Relaxed structures from a DFT study of an N vacancy near the interface of SiO2 on GaN(1-100)

They can include metastable forms and reference structures, such as a clean host or a free molecule. Learned potentials proposed many of the starting structures, and made any amorphous part.

A periodic cell (Ga160H8N159O140Si70, net moment 1 μB), relaxed in HSE06:
537
Lattice="12.7344 10.3688 0 -12.7344 10.3688 0 -0.7418 0.9081 25.2844" pbc="T T T"
N -1.841 4.708 0.428
N -1.85 15.081 0.417
Ga -1.836 2.734 0.604
N 4.563 4.846 0.644
Ga 1.385 8.053 0.621
N -1.902 9.893 0.636
N -11.281 10.047 0.609
N 1.45 10.043 0.616
Ga -1.843 13.106 0.587
N 4.57 15.207 0.636
Ga 1.387 18.425 0.607
Ga 1.398 2.805 0.699
N -5.024 4.612 0.706
N 1.393 4.758 0.686
Ga -1.806 7.94 0.662
Ga -5.003 8.021 0.698
Ga 7.727 8.024 0.711
N 10.843 9.898 0.656
Ga 1.396 13.172 0.69
N -5.029 14.988 0.703
N 1.391 15.125 0.672
Ga -1.81 18.313 0.657
Ga -8.189 8.061 0.804
Ga 4.537 8.064 0.831
N -8.123 10.017 0.83
Ga 4.585 13.249 0.813
Ga -8.151 13.256 0.812
N -5.05 9.991 0.9
N 4.593 10.019 0.868
N 7.684 9.992 0.927
Ga -5.014 13.072 0.938
Ga 7.723 13.068 0.95
Ga -0.223 0.247 1.505
Ga -3.4 5.366 1.549
Ga -0.255 5.431 1.484
Ga -0.237 10.617 1.479
Ga -3.404 15.739 1.546
Ga -0.259 15.805 1.466
N -0.23 2.198 1.584
Ga 2.96 5.494 1.614
N -3.398 7.314 1.629
N -0.188 7.382 1.604
N -0.238 12.568 1.565
Ga 2.964 15.857 1.594
N -3.398 17.688 1.632
N -0.19 17.757 1.587
Ga -6.568 5.427 1.657
Ga 6.163 5.431 1.659
N -6.581 7.371 1.688
N 2.906 7.438 1.705
N 6.15 7.374 1.7
Ga -3.401 10.586 1.715
Ga 9.338 10.586 1.732
Ga -9.756 10.657 1.697
Ga 2.95 10.659 1.736
N -3.342 12.531 1.719
N 9.396 12.529 1.731
N -9.76 12.609 1.694
N 2.971 12.608 1.69
N 2.914 17.798 1.672
Ga -6.596 10.64 1.836
N -6.629 12.58 1.835
N 6.104 12.58 1.843
Ga 6.132 10.642 1.856
N -0.251 9.975 3.338
N -0.24 15.173 3.343
Ga -0.225 2.832 3.425
N -3.387 4.776 3.422
N -0.223 4.799 3.365
Ga -0.207 8.019 3.439
Ga -0.245 13.215 3.4
N -3.393 15.149 3.417
N 2.972 15.192 3.433
Ga -0.207 18.38 3.425
N -0.213 20.345 3.38
Ga -3.368 2.823 3.526
Ga 2.96 2.862 3.513
N 2.962 4.822 3.451
Ga -9.796 8.025 3.502
Ga -6.58 7.998 3.525
Ga -3.389 7.973 3.466
Ga 6.15 8.003 3.536
Ga 9.345 7.976 3.47
Ga 2.924 8.05 3.536
N -3.402 9.931 3.515
N 9.342 9.934 3.534
N -9.775 9.983 3.502
Ga -3.375 13.195 3.514
Ga 2.965 13.238 3.5
N -6.587 15.173 3.498
N 6.151 15.171 3.498
N -6.595 9.949 3.607
N 2.891 10.01 3.573
N 6.125 9.952 3.627
Ga -6.592 13.223 3.609
Ga 6.143 13.222 3.616
Ga -1.791 5.422 4.35
Ga -1.796 15.796 4.344
Ga 1.349 15.799 4.336
N -1.776 2.185 4.414
N 1.353 2.206 4.385
Ga -4.967 5.421 4.393
Ga 4.544 5.444 4.408
Ga 1.351 5.451 4.367
N -8.198 7.386 4.426
N -4.975 7.365 4.42
N -1.783 7.369 4.387
N 4.532 7.39 4.435
N 7.759 7.369 4.426
Ga -11.386 10.618 4.374
Ga -4.974 10.595 4.45
Ga -1.791 10.596 4.364
Ga 10.957 10.595 4.385
Ga 1.227 10.678 4.424
N -4.967 12.556 4.445
N -1.784 12.555 4.4
N 1.344 12.631 4.356
Ga -4.97 15.792 4.393
Ga 4.545 15.809 4.406
N -1.782 17.745 4.389
N 1.352 17.751 4.412
N 1.349 7.425 4.47
Ga -8.201 10.615 4.457
Ga 4.51 10.618 4.476
Ga 7.757 10.596 4.461
N -8.203 12.57 4.458
N 4.527 12.571 4.458
N 7.769 12.556 4.451
Ga -1.792 2.831 6.24
Ga 1.364 2.83 6.223
N -4.971 4.781 6.233
N -1.789 4.79 6.204
N 1.374 4.786 6.203
N 4.572 4.781 6.24
Ga -1.768 8.005 6.226
N -11.366 9.971 6.214
N -1.792 9.953 6.201
N 10.951 9.963 6.226
Ga -1.797 13.202 6.224
Ga 1.359 13.211 6.205
N -4.967 15.15 6.232
N 4.553 15.143 6.242
N -1.796 15.157 6.194
N 1.368 15.165 6.19
Ga -1.776 18.377 6.234
Ga 1.372 18.384 6.249
Ga -8.186 8.015 6.266
Ga -4.972 8.004 6.256
Ga 4.565 7.996 6.279
Ga 7.766 8.007 6.263
Ga 1.454 8.056 6.329
N 4.545 9.947 6.283
N -8.189 9.965 6.273
N -4.975 9.956 6.271
N 7.758 9.96 6.282
Ga -8.177 13.199 6.274
Ga -4.966 13.196 6.268
Ga 4.533 13.18 6.279
Ga 7.763 13.196 6.274
Ga -0.15 10.62 7.009
Ga -0.203 5.432 7.145
Ga -3.367 10.6 7.148
N 2.919 12.484 7.129
N -9.782 12.559 7.149
N -0.214 12.575 7.142
Ga -0.215 15.792 7.143
Ga 2.952 15.798 7.135
Ga 6.162 15.784 7.148
N -0.215 2.188 7.157
Ga -3.374 5.417 7.153
Ga 2.97 5.394 7.154
N 3.011 7.328 7.246
N -6.584 7.368 7.162
N -3.359 7.368 7.15
N -0.172 7.395 7.192
N 6.166 7.367 7.176
Ga 2.909 10.486 7.17
Ga -9.786 10.604 7.162
Ga -6.581 10.599 7.159
Ga 6.149 10.6 7.172
Ga 9.364 10.603 7.159
N -6.567 12.556 7.164
N -3.374 12.557 7.174
N 6.155 12.556 7.164
N 9.356 12.56 7.182
Ga -6.561 15.786 7.156
Ga -3.374 15.787 7.152
N -3.362 17.739 7.158
N -0.197 17.745 7.201
N 2.955 17.749 7.199
Ga -0.205 20.97 7.159
N -0.172 9.976 8.898
Ga -0.219 2.832 8.98
N -3.374 4.78 8.995
N -0.213 4.791 8.987
N 2.962 4.773 8.988
Ga -6.587 8.004 9
Ga -3.355 8.01 8.978
Ga -0.164 8.027 9.04
Ga 6.153 8.003 9.014
N 2.975 9.943 9.024
N -9.774 9.963 8.99
N -6.583 9.955 8.979
N -3.372 9.966 8.976
N 6.154 9.954 8.99
N 9.359 9.967 8.99
Ga -9.769 13.188 8.976
Ga -6.563 13.199 8.992
Ga -3.385 13.196 9.013
Ga -0.218 13.196 8.97
Ga 2.956 13.17 8.951
Ga 6.167 13.201 8.991
Ga 9.347 13.198 9.021
N -3.375 15.147 8.993
N 2.957 15.136 8.959
N -6.556 15.152 8.995
N -0.216 15.156 8.985
N 6.175 15.153 8.989
Ga -3.357 18.379 8.989
N -0.201 20.326 8.989
Ga 2.976 8 9.086
Ga -0.175 18.377 9.054
Ga 2.96 18.386 9.055
N -1.796 2.196 9.938
N 1.37 2.168 9.862
Ga -4.961 5.399 9.931
Ga -1.796 5.412 9.945
Ga 1.375 5.445 9.91
Ga 4.568 5.425 9.883
N -4.962 7.351 9.85
N -1.766 7.368 9.934
N 7.776 7.351 9.865
Ga -11.352 10.572 9.934
Ga -8.177 10.582 9.904
Ga -4.988 10.615 9.862
Ga -1.762 10.605 9.859
Ga 1.379 10.57 9.916
Ga 4.566 10.585 9.918
Ga 7.746 10.616 9.876
Ga 10.952 10.603 9.908
N -8.16 12.542 9.868
N 1.369 12.535 9.856
N 4.567 12.543 9.86
N -4.986 12.572 9.945
N -1.792 12.562 9.926
N 7.744 12.573 9.949
Ga -4.958 15.766 9.937
Ga -1.798 15.775 9.946
Ga 1.377 15.81 9.9
Ga 4.558 15.793 9.867
N -1.775 17.729 9.95
N -8.181 7.377 9.973
N 4.569 7.374 9.999
N 1.403 7.39 10.079
N 1.407 17.757 10.074
Ga 1.38 2.863 11.638
Ga -4.954 8.026 11.634
Ga 7.781 8.027 11.649
Ga 1.381 13.23 11.631
N 1.367 4.825 11.719
N 4.57 4.79 11.684
N -8.195 9.948 11.722
N -1.767 9.948 11.682
N 1.385 9.923 11.742
N 4.542 9.95 11.736
N 10.955 9.947 11.722
N -5.005 9.97 11.658
N 7.728 9.972 11.674
Ga -8.174 13.203 11.667
Ga 4.556 13.206 11.66
N 1.368 15.193 11.71
N 4.565 15.162 11.671
Ga -1.788 2.844 11.774
N -4.941 4.77 11.792
N -1.822 4.793 11.798
Ga -8.153 8.013 11.838
Ga -1.764 8.001 11.757
N -11.343 9.922 11.755
Ga -5.013 13.193 11.809
Ga -1.786 13.208 11.764
Ga 7.719 13.196 11.811
N -4.939 15.135 11.797
N -1.822 15.157 11.797
Ga -1.77 18.367 11.771
Ga 4.588 8.014 11.857
Ga 1.416 8.005 12.011
Ga 1.418 18.371 12.009
N -9.78 12.586 12.515
N 2.953 12.586 12.511
N -0.16 2.139 12.611
N -6.476 7.325 12.599
N 6.263 7.323 12.616
N -3.402 7.417 12.633
Ga -3.392 10.571 12.557
Ga 9.333 10.575 12.59
N -3.386 12.503 12.624
N -0.16 12.509 12.606
N 9.344 12.509 12.636
Ga 6.151 15.737 12.643
Ga 2.99 15.77 12.649
N -3.405 17.784 12.648
Ga -0.208 5.362 12.748
Ga 2.991 5.401 12.657
Ga -6.59 10.537 12.654
Ga -0.198 10.541 12.673
Ga 6.143 10.538 12.67
Ga -9.767 10.604 12.711
Ga 2.96 10.605 12.707
N -6.634 12.498 12.721
N 6.096 12.502 12.719
Ga -6.578 15.735 12.654
Ga -0.207 15.729 12.741
Ga -0.196 20.907 12.688
Ga -3.386 5.437 12.805
Ga -3.384 15.802 12.809
N -0.237 7.318 12.901
N -0.235 17.684 12.902
N 3.11 7.36 13.105
N 3.111 17.728 13.097
H -3.353 12.763 13.61
H 9.372 12.781 13.618
O 2.886 14.803 14.146
Si 0.042 2.754 14.241
O -0.183 4.332 14.246
O 2.887 4.434 14.154
Si -6.351 7.96 14.242
Si -3.506 8.178 14.236
O -6.628 9.529 14.174
O 6.109 9.527 14.189
O -0.236 9.613 14.248
O -3.55 9.77 14.157
O 9.171 9.766 14.184
H -9.843 10.268 14.193
H 2.863 10.266 14.187
Si 0.042 13.124 14.236
Si -9.837 13.219 14.157
Si 2.896 13.219 14.153
O -0.177 14.703 14.241
O -6.742 14.762 14.178
O 5.984 14.769 14.171
Si 6.385 7.957 14.259
Si -6.975 13.194 14.327
Si 5.756 13.201 14.323
Si -3.507 18.542 14.253
O -0.219 19.974 14.26
Si -0.583 8.076 14.502
Si -0.576 18.438 14.507
O -3.279 5.045 14.586
O -3.265 15.415 14.589
O 1.511 2.29 14.776
O -8.459 12.707 14.809
O 1.51 12.659 14.772
O 4.273 12.709 14.807
O -7.512 7.073 14.933
O 5.22 7.073 14.946
Si 3.643 7.477 14.886
O -4.893 7.604 14.873
O 7.842 7.596 14.892
O -2.125 7.748 14.926
Si 3.646 17.845 14.877
O -2.119 18.119 14.934
O -1.076 1.925 15.056
O -1.082 12.304 15.052
O -6.074 12.517 15.447
O 6.664 12.528 15.44
O -9.032 8.909 15.676
O 3.698 8.911 15.68
O 2.857 6.446 15.842
O 0.166 7.398 15.752
O 2.863 16.813 15.834
O 0.171 17.751 15.753
Si -3.381 4.721 16.156
Si -3.378 15.092 16.158
O -4.843 4.15 16.506
O -4.838 14.512 16.494
Si -1.37 2.306 16.594
O -2.359 3.546 16.581
Si -1.366 12.681 16.592
O -2.351 13.926 16.595
Si -5.469 13.085 16.826
Si 7.262 13.088 16.826
O -4.488 11.87 17.152
O 8.243 11.872 17.152
O 0.024 2.735 17.27
O -3.126 5.875 17.255
Si -8.834 9.16 17.282
Si 3.898 9.163 17.286
O 0.032 13.104 17.263
O -3.141 16.251 17.256
Si 0.096 7.593 17.371
O -1.959 11.42 17.401
O 10.771 11.416 17.405
Si 0.101 17.949 17.372
Si 2.784 6.418 17.472
Si 2.794 16.782 17.464
O 0.4 9.166 17.584
O -9.943 10.285 17.637
O 2.794 10.293 17.643
O 0.398 19.523 17.585
O 1.243 6.591 17.923
O 1.254 16.952 17.922
O -9.097 7.704 17.956
O 3.627 7.71 17.962
O -7.452 9.633 18.005
O 5.281 9.63 18.01
O 6.291 13.342 18.073
O -6.432 13.352 18.078
O 3.425 15.464 18.144
O 3.414 5.103 18.159
O -1.254 7.293 18.179
Si -3.367 11.465 18.195
Si 9.362 11.47 18.199
O -1.247 17.642 18.18
Si -11.292 9.983 18.479
Si 1.443 9.993 18.482
Si -2.618 6.552 18.624
Si -2.621 16.92 18.624
Si 0.437 2.506 18.812
O -3.697 10.041 18.795
O 9.027 10.054 18.812
Si 0.438 12.882 18.808
O 1.655 3.457 19.12
O -3.794 7.532 19.13
O -11.918 11.333 19.053
O 0.817 11.343 19.056
O 1.655 13.835 19.114
O -3.785 17.911 19.134
Si 3.103 4.04 19.349
O -3.308 12.617 19.329
O 9.428 12.631 19.325
Si 3.106 14.412 19.342
O -8.573 13.205 19.401
O 4.16 13.206 19.411
Si -6.991 12.95 19.527
Si 5.743 12.946 19.529
Si -7.104 9.867 19.598
Si 5.627 9.862 19.604
O 1.844 9.02 19.681
O 1.852 19.376 19.674
O -0.769 2.939 19.772
Si -4.177 8.921 19.833
Si 8.554 8.924 19.843
O -6.688 11.407 19.831
O 6.04 11.402 19.838
O -0.773 13.316 19.762
O -2.3 5.629 19.94
O -2.31 15.992 19.938
O -5.791 9.005 20.04
O 6.94 9 20.047
Si -2.132 2.41 20.431
Si -2.128 12.776 20.428
O -8.419 9.592 20.522
O 4.313 9.582 20.529
O -6.34 13.798 20.75
O 6.407 13.796 20.743
O 3.112 4.704 20.812
Si -9.811 8.804 20.844
Si 2.917 8.796 20.845
O 3.11 15.09 20.797
O 3.321 7.256 20.927
O -1.831 11.294 20.962
O 10.884 11.297 20.969
O 3.338 17.639 20.951
O -4.566 5.344 21.161
O 5.471 5.825 21.235
O -3.306 9.114 21.201
O 9.419 9.116 21.215
O -4.574 15.708 21.162
O 5.479 16.188 21.233
Si -2.966 5.099 21.328
Si -2.974 15.462 21.326
O -2.635 3.519 21.483
Si 3.874 5.903 21.538
O -2.636 13.883 21.48
Si 6.699 15.164 21.548
Si 3.883 16.272 21.536
Si -6.046 15.168 21.55
O -0.677 8.999 21.788
Si -2.02 9.924 21.791
O -0.683 19.378 21.784
Si -2.03 20.297 21.801
O -10.68 9.192 22.137
O 2.057 9.169 22.149
O -2.39 5.775 22.718
O -2.4 16.143 22.714
Si 0.58 9.302 22.802
Si 0.578 19.684 22.792
O 3.475 5.811 23.116
O -12.434 10.896 23.127
O 0.305 10.884 23.134
O 3.487 16.159 23.113
O -6.032 15.064 23.174
O 6.718 15.053 23.171
O -2.227 10.431 23.303
O 10.507 10.436 23.315
O -4.542 11.051 23.821
O 8.195 11.047 23.851
O -7.324 11.082 23.891
O 5.407 11.062 23.93
O -10.12 11.277 23.857
O 2.618 11.253 23.873
O -4.462 6.613 23.966
O -4.473 16.993 23.958
Si -2.856 6.47 24.115
O -7.104 6.814 24.138
O 5.618 6.828 24.143
Si -2.868 16.845 24.108
O 0.554 8.445 24.166
O 0.556 18.821 24.152
Si -5.831 5.856 24.26
Si -3.01 11.407 24.281
Si 9.73 11.411 24.299
Si -11.651 11.674 24.273
Si 1.089 11.662 24.28
Si -5.843 16.238 24.259
O -2.661 2.604 24.378
O 0.777 2.866 24.38
Si 4.028 6.632 24.382
O -2.289 7.924 24.388
O -2.664 12.969 24.365
O 0.784 13.224 24.376
Si 4.04 16.988 24.374
O -2.299 18.299 24.38
O -9.255 8.097 24.525
O 3.465 8.107 24.549
H -5.704 8.734 24.469
H 7.024 8.74 24.481
Si -5.89 11.544 24.544
Si -8.717 11.681 24.509
Si 4.012 11.668 24.536
Si 6.843 11.539 24.569
O -8.671 13.274 24.556
O 4.06 13.259 24.561
O -5.8 13.115 24.662
O 6.926 13.111 24.674
H 0.684 6.002 25.005
H 0.683 16.367 24.991
